Relaxed structures: Cmc21 Rb2Se3(110) on Fd-3m Ge(111)

1 cell of Rb2Se3(110) on 4 of Ge(111), with [1-10] along [1-21]; the film is strained by +3.9% and +1.5% in the plane and −1.8% along its normal. The learned potential PET-MAD placed the film on the substrate, for up to three pairs of terminations. DFT then relaxed up to 6 Å on each side of the interface, with the rest of the substrate held and the rest of the film rigid, and the same atoms of each slab alone.

The interface (56 Ge, 4 H, 16 Rb and 24 Se atoms), relaxed in r2SCAN+rVV10:
100
Lattice="0 6.9296 0 -8.0016 0 0 0 0 61.44" pbc="T T F"
H -5.991 1.156 6.765
H -1.99 1.156 6.765
H -7.991 4.621 6.765
H -3.99 4.621 6.765
Ge -5.992 1.157 8.307
Ge -1.992 1.157 8.307
Ge -7.993 4.622 8.307
Ge -3.992 4.622 8.307
Ge -7.994 2.312 9.086
Ge -3.993 2.312 9.086
Ge -5.993 5.776 9.086
Ge -1.992 5.776 9.086
Ge -7.994 2.311 11.531
Ge -3.993 2.311 11.531
Ge -5.994 5.775 11.531
Ge -1.993 5.775 11.531
Ge -7.995 0.001 12.353
Ge -3.994 0.001 12.353
Ge -5.994 3.465 12.353
Ge -1.994 3.465 12.353
Ge -4.001 0 14.802
Ge 0 0 14.802
Ge -6.001 3.465 14.802
Ge -2 3.465 14.802
Ge -6.001 1.155 15.619
Ge -2 1.155 15.619
Ge -4.001 4.62 15.619
Ge 0 4.62 15.619
Ge -6.001 1.155 18.069
Ge -2 1.155 18.069
Ge -4.001 4.62 18.069
Ge 0 4.62 18.069
Ge -4.001 2.31 18.886
Ge 0 2.31 18.886
Ge -6.001 5.775 18.886
Ge -2 5.775 18.886
Ge -4.001 2.31 21.336
Ge 0 2.31 21.336
Ge -6.001 5.775 21.336
Ge -2 5.775 21.336
Ge -4.001 0 22.152
Ge 0 0 22.152
Ge -6.001 3.465 22.152
Ge -2 3.465 22.152
Ge -4.006 0.003 24.603
Ge -6.009 3.461 24.607
Ge -1.991 3.49 24.605
Ge -7.98 6.912 24.617
Ge -1.996 1.164 25.363
Ge -4.011 4.616 25.412
Ge -5.981 1.158 25.466
Ge -7.99 4.607 25.471
Ge -1.888 1.159 27.842
Ge -7.875 4.472 27.927
Ge -4.149 4.614 27.902
Ge -6.196 0.975 27.985
Ge -4.1 2.165 28.074
Ge -1.961 5.677 28.448
Ge -0.007 2.271 29.077
Ge -6.061 5.677 29.105
Se -1.976 6.269 30.852
Rb -2.828 2.844 31.147
Se -0.381 4.922 32.087
Rb -5.021 6.082 32.607
Se -5.826 2.64 32.806
Rb -0.692 0.924 33.933
Se -1.726 4.363 33.961
Se -4.398 1.965 34.608
Se -5.722 0.383 35.825
Rb -6.969 3.869 35.949
Rb -2.969 5.309 36.947
Se -1.711 1.873 37.076
Se -0.352 0.286 38.243
Rb -4.716 1.326 38.945
Se -5.708 4.878 39.079
Se -1.745 6.494 40.046
Rb -0.716 3.104 40.17
Se -4.329 4.13 40.885
Se -5.722 2.566 42.042
Rb -6.969 6.052 42.167
Rb -2.969 0.562 43.164
Se -1.711 4.056 43.293
Se -0.352 2.468 44.461
Rb -4.716 3.509 45.163
Se -5.708 0.131 45.297
Se -1.745 1.747 46.263
Rb -0.716 5.287 46.388
Se -4.329 6.313 47.103
Se -5.722 4.748 48.26
Rb -6.969 1.305 48.385
Rb -2.969 2.745 49.382
Se -1.711 6.239 49.511
Se -0.354 4.659 50.704
Se -5.735 2.261 51.44
Rb -4.728 5.655 51.44
Rb -0.857 0.6 52.594
Se -1.717 4.004 52.554
Se -4.511 1.502 53.341
Rb -6.781 3.733 54.453
Se -6.062 0.246 54.617

The strained slab of Cmc21 Rb2Se3(110) alone (16 Rb and 24 Se atoms), relaxed in r2SCAN+rVV10:
40
Lattice="0 6.9296 0 -8.0016 0 0 0 0 38.4" pbc="T T F"
Se -1.995 6.359 7.29
Rb -2.759 2.859 7.424
Se -0.48 5.045 8.541
Se -5.698 2.589 9.337
Rb -4.837 6.001 9.269
Rb -0.702 0.914 10.434
Se -1.724 4.315 10.432
Se -4.316 1.911 11.164
Se -5.692 0.353 12.354
Rb -6.94 3.839 12.479
Rb -2.939 5.279 13.476
Se -1.682 1.844 13.605
Se -0.323 0.256 14.772
Rb -4.686 1.296 15.474
Se -5.678 4.848 15.609
Se -1.716 6.464 16.575
Rb -0.686 3.075 16.7
Se -4.299 4.1 17.414
Se -5.692 2.536 18.572
Rb -6.94 6.022 18.696
Rb -2.939 0.532 19.694
Se -1.682 4.027 19.823
Se -0.323 2.439 20.99
Rb -4.686 3.479 21.692
Se -5.678 0.102 21.826
Se -1.716 1.718 22.793
Rb -0.686 5.258 22.917
Se -4.299 6.283 23.632
Se -5.692 4.719 24.789
Rb -6.94 1.276 24.914
Rb -2.939 2.715 25.911
Se -1.682 6.21 26.04
Se -0.325 4.63 27.233
Se -5.705 2.232 27.969
Rb -4.699 5.626 27.97
Rb -0.828 0.571 29.123
Se -1.688 3.975 29.083
Se -4.482 1.473 29.87
Rb -6.752 3.704 30.983
Se -6.033 0.217 31.147
